Relaxed point defects in CaIrNi (Imma)

Each is one defect in a periodic cell, named by the atoms that it adds and removes. Nearby atoms may have rearranged, and its site needn't be the most stable one. Unless it was free, the lattice is the bulk crystal's, which may come from another functional.

One Ca vacancy (Ca15Ir16Ni16), relaxed in r2SCAN:
47
Lattice="10.2772 0 0 -5.1386 5.1934 -7.3575 5.1386 5.1934 7.3575" pbc="T T T"
Ir 5.139 5.186 -7.339
Ca 0 3.898 -4.62
Ca 5.139 4.178 -4.428
Ir 2.572 2.602 -3.676
Ir 7.705 2.602 -3.676
Ir -2.522 5.199 -3.699
Ir 2.522 5.199 -3.699
Ca 0 6.492 -2.724
Ni -1.281 3.902 -1.833
Ni 1.281 3.902 -1.833
Ni 3.845 3.884 -1.823
Ni 6.432 3.884 -1.823
Ni -1.281 9.082 -1.833
Ni 1.281 9.082 -1.833
Ca 2.751 6.492 -1.078
Ca 7.526 6.492 -1.078
Ca 2.576 1.298 -0.93
Ca 7.701 1.298 -0.93
Ir 5.139 2.596 -0.019
Ir 10.277 2.604 0.018
Ir 5.139 5.193 0.012
Ir 10.277 5.2 0.01
Ir 5.139 7.79 0.012
Ir 10.277 7.784 0.01
Ca 2.55 3.933 0.935
Ca 7.727 3.933 0.935
Ca 2.55 9.051 0.935
Ca 7.727 9.051 0.935
Ni 1.352 1.298 1.796
Ni 3.877 1.298 1.812
Ni 6.401 1.298 1.812
Ni 8.925 1.298 1.796
Ni 9.008 6.492 1.85
Ni 11.547 6.492 1.85
Ni 3.851 6.492 1.851
Ni 6.426 6.492 1.851
Ca 5.139 3.892 2.737
Ca 10.277 3.612 2.93
Ir 2.616 2.591 3.659
Ir 7.661 2.591 3.659
Ir 7.711 5.188 3.682
Ir 12.844 5.188 3.682
Ca 5.139 6.492 4.618
Ca 10.277 6.492 4.554
Ni 8.984 3.906 5.534
Ni 11.57 3.906 5.534
Ir 10.277 5.194 7.338
